Relaxed surfaces of Ti8C4N (R-3m)

Miller indices refer to the conventional cell with roughly a = 6.1 Å, c = 14.7 Å. A slab's termination, or an adsorbate's site, needn't be the most stable one. Unless it was free, the lattice is the bulk crystal's, which may come from another functional.

A (01-12) slab (8 C, 2 N and 16 Ti atoms), relaxed in r2SCAN with the first 13 atoms held:
26
Lattice="6.0338 0 0 0 6.104 0 0 0 21.2366" pbc="T T F"
C 4.642 1.52 6.051
C 4.642 4.584 6.051
Ti 0.043 0 6.245
Ti 3.257 0 6.187
Ti 0.027 3.052 6.2
Ti 3.224 3.052 6.279
Ti 4.698 1.572 8.236
Ti 4.698 4.532 8.236
C 0.141 0 8.291
Ti 1.618 1.572 8.346
C 0.141 3.052 8.291
N 3.158 3.052 8.291
Ti 1.618 4.532 8.346
Ti 0.258 0 10.419
C 1.693 1.524 10.436
Ti 0.257 3.052 10.403
Ti 3.122 3.052 10.405
C 1.693 4.58 10.436
Ti 3.154 0 10.458
Ti 1.754 1.464 12.489
Ti 4.675 1.452 12.483
Ti 1.754 4.64 12.489
Ti 4.675 4.652 12.483
N 0.174 0 12.623
C 3.213 0 12.639
C 3.268 3.052 12.617

A (01-12) slab (8 C, 2 N and 16 Ti atoms), relaxed in r2SCAN with the first 13 atoms held:
26
Lattice="6.0338 0 0 0 6.104 0 0 0 21.2366" pbc="T T F"
N 0.159 0 6.106
C 3.197 0 6.08
C 3.252 3.052 6.107
Ti 1.74 1.466 6.239
Ti 4.66 1.452 6.242
Ti 1.74 4.638 6.239
Ti 4.66 4.652 6.242
Ti 0.254 0 8.291
Ti 3.13 0 8.255
C 1.685 1.526 8.301
Ti 0.239 3.052 8.346
Ti 3.116 3.052 8.31
C 1.685 4.578 8.301
C 0.122 0 10.415
Ti 1.603 1.572 10.405
C 0.131 3.052 10.434
N 3.158 3.052 10.416
Ti 1.603 4.532 10.405
Ti 4.678 1.568 10.462
Ti 4.678 4.536 10.462
Ti 3.213 3.052 12.432
Ti 0.025 0 12.465
Ti 3.241 0 12.52
Ti 0.009 3.052 12.515
C 4.626 1.52 12.657
C 4.626 4.584 12.657

A (01-12) slab with F added as an adsorbate (8 C, 1 F, 2 N and 16 Ti atoms), relaxed in r2SCAN with the first 13 atoms held:
27
Lattice="6.0338 0 0 0 6.104 0 0 0 21.2366" pbc="T T F"
N 0.159 0 6.106
C 3.197 0 6.08
C 3.252 3.052 6.107
Ti 1.74 1.466 6.239
Ti 4.66 1.452 6.242
Ti 1.74 4.638 6.239
Ti 4.66 4.652 6.242
Ti 0.254 0 8.291
Ti 3.13 0 8.255
C 1.685 1.526 8.301
Ti 0.239 3.052 8.346
Ti 3.116 3.052 8.31
C 1.685 4.578 8.301
C 0.126 0 10.442
Ti 1.608 1.576 10.407
C 0.125 3.052 10.425
N 3.167 3.052 10.414
Ti 1.608 4.528 10.407
Ti 4.687 1.561 10.46
Ti 4.687 4.543 10.46
Ti 3.232 3.052 12.402
Ti 0.063 0 12.536
Ti 6.025 3.052 12.487
C 4.618 1.503 12.649
C 4.617 4.602 12.649
Ti 3.171 0 12.652
F 1.613 0 13.883

A (01-12) slab with F added as an adsorbate (8 C, 1 F, 2 N and 16 Ti atoms), relaxed in r2SCAN with the first 13 atoms held:
27
Lattice="6.0338 0 0 0 6.104 0 0 0 21.2366" pbc="T T F"
N 0.159 0 6.106
C 3.197 0 6.08
C 3.252 3.052 6.107
Ti 1.74 1.466 6.239
Ti 4.66 1.452 6.242
Ti 1.74 4.638 6.239
Ti 4.66 4.652 6.242
Ti 0.254 0 8.291
Ti 3.13 0 8.255
C 1.685 1.526 8.301
Ti 0.239 3.052 8.346
Ti 3.116 3.052 8.31
C 1.685 4.578 8.301
Ti 1.611 4.538 10.348
Ti 1.61 1.566 10.407
C 0.138 3.059 10.446
N 3.151 3.058 10.42
C 0.127 6.098 10.425
Ti 4.678 1.566 10.462
Ti 4.677 4.541 10.462
Ti 3.224 3.045 12.445
Ti 3.244 0.011 12.501
Ti 6.024 0.007 12.473
Ti 6.014 3.047 12.519
C 4.616 1.527 12.688
C 4.618 4.582 12.66
F 1.603 4.561 12.955

A (0001) slab (16 C, 4 N and 32 Ti atoms), relaxed in r2SCAN:
52
Lattice="6.104 0 0 0 10.5724 0 0 0 24.4953" pbc="T T F"
N 0 0.009 7.597
Ti 1.439 0.833 8.613
Ti 4.665 0.833 8.613
Ti 3.052 8.787 8.641
Ti 0 8.918 8.601
Ti 0 3.541 8.65
Ti 3.052 3.46 8.696
Ti 1.473 6.197 8.698
Ti 4.63 6.197 8.698
C 0 1.757 9.796
C 3.052 1.77 9.803
C 1.534 4.404 9.755
C 4.57 4.404 9.755
C 0 7.046 9.848
C 3.052 7.049 9.755
C 1.53 9.694 9.788
C 4.574 9.694 9.788
Ti 3.052 5.294 10.931
Ti 1.475 2.665 10.989
Ti 4.629 2.665 10.989
Ti 0 5.219 11.006
Ti 1.571 7.965 10.989
Ti 4.532 7.965 10.989
Ti 3.052 10.519 10.966
Ti 0 10.567 11.017
N 0 3.513 12.249
N 3.052 8.822 12.246
Ti 0 1.815 13.529
Ti 3.052 1.767 13.478
Ti 1.481 4.369 13.507
Ti 4.623 4.369 13.507
Ti 3.052 7.115 13.489
Ti 1.577 9.67 13.506
Ti 4.527 9.67 13.506
Ti 0 7.041 13.564
C 3.052 5.289 14.648
C 3.052 0.005 14.699
C 1.522 2.641 14.708
C 4.582 2.641 14.708
C 0 5.286 14.74
C 1.518 7.93 14.74
C 4.586 7.93 14.74
C 0 10.564 14.692
Ti 1.578 6.137 15.798
Ti 4.525 6.137 15.798
Ti 3.052 8.794 15.845
Ti 0 8.875 15.799
Ti 1.613 0.93 15.883
Ti 4.491 0.93 15.883
Ti 3.052 3.416 15.894
Ti 0 3.548 15.854
N 3.052 1.753 16.898

A (0001) slab with F added as an adsorbate (16 C, 1 F, 4 N and 32 Ti atoms), relaxed in r2SCAN with the first 27 atoms held:
53
Lattice="6.104 0 0 0 10.5724 0 0 0 24.4953" pbc="T T F"
N 0 0.009 6.347
Ti 1.439 0.833 7.363
Ti 4.665 0.833 7.363
Ti 0 3.541 7.4
Ti 3.052 3.46 7.446
Ti 1.473 6.197 7.448
Ti 4.63 6.197 7.448
Ti 3.052 8.787 7.391
Ti 0 8.918 7.351
C 0 1.757 8.546
C 1.534 4.404 8.505
C 4.57 4.404 8.505
C 3.052 7.049 8.505
C 1.53 9.694 8.538
C 4.574 9.694 8.538
C 3.052 1.77 8.553
C 0 7.046 8.598
Ti 1.475 2.665 9.739
Ti 4.629 2.665 9.739
Ti 3.052 5.294 9.681
Ti 1.571 7.965 9.739
Ti 4.532 7.965 9.739
Ti 3.052 10.519 9.716
Ti 0 5.219 9.756
Ti 0 10.567 9.767
N 0 3.513 10.999
N 3.052 8.822 10.996
Ti 3.052 1.761 12.233
Ti 3.052 7.111 12.234
Ti 0 1.82 12.286
Ti 1.477 4.371 12.265
Ti 4.627 4.371 12.265
Ti 0 7.03 12.316
Ti 1.587 9.669 12.251
Ti 4.516 9.669 12.251
C 3.052 5.294 13.421
C 0 10.563 13.423
C 3.052 0.008 13.456
C 1.519 2.635 13.466
C 4.584 2.635 13.466
C 0 5.278 13.485
C 1.519 7.925 13.479
C 4.585 7.925 13.48
Ti 0 8.897 14.53
Ti 1.619 0.91 14.646
Ti 4.484 0.91 14.646
Ti 3.052 3.387 14.643
Ti 0 3.573 14.605
Ti 1.577 6.154 14.574
Ti 4.526 6.154 14.574
Ti 3.052 8.749 14.602
N 3.052 1.745 15.663
F 3.052 7.026 15.838

A (0001) slab with F added as an adsorbate (16 C, 1 F, 4 N and 32 Ti atoms), relaxed in r2SCAN with the first 27 atoms held:
53
Lattice="6.104 0 0 0 10.5724 0 0 0 24.4953" pbc="T T F"
N 0 0.009 6.347
Ti 1.439 0.833 7.363
Ti 4.665 0.833 7.363
Ti 0 3.541 7.4
Ti 3.052 3.46 7.446
Ti 1.473 6.197 7.448
Ti 4.63 6.197 7.448
Ti 3.052 8.787 7.391
Ti 0 8.918 7.351
C 0 1.757 8.546
C 1.534 4.404 8.505
C 4.57 4.404 8.505
C 3.052 7.049 8.505
C 1.53 9.694 8.538
C 4.574 9.694 8.538
C 3.052 1.77 8.553
C 0 7.046 8.598
Ti 1.475 2.665 9.739
Ti 4.629 2.665 9.739
Ti 3.052 5.294 9.681
Ti 1.571 7.965 9.739
Ti 4.532 7.965 9.739
Ti 3.052 10.519 9.716
Ti 0 5.219 9.756
Ti 0 10.567 9.767
N 0 3.513 10.999
N 3.052 8.822 10.996
Ti 3.056 1.763 12.235
Ti 3.062 7.102 12.216
Ti 1.578 9.684 12.25
Ti 6.091 1.806 12.285
Ti 1.472 4.373 12.27
Ti 4.613 4.354 12.253
Ti 6.074 7.025 12.3
Ti 4.523 9.657 12.285
C 3.041 5.282 13.392
C 1.51 7.923 13.351
C 1.518 2.646 13.46
C 4.577 2.629 13.471
C 6.103 5.288 13.504
C 4.577 7.912 13.504
C 3.039 10.56 13.472
C 6.1 10.556 13.471
Ti 4.504 6.095 14.524
Ti 1.594 0.957 14.62
Ti 6.093 3.548 14.606
Ti 1.579 6.213 14.564
Ti 2.995 8.729 14.605
Ti 0.024 8.829 14.553
Ti 4.471 0.906 14.65
Ti 3.055 3.419 14.656
N 3.033 1.749 15.657
F 1.415 7.969 15.903
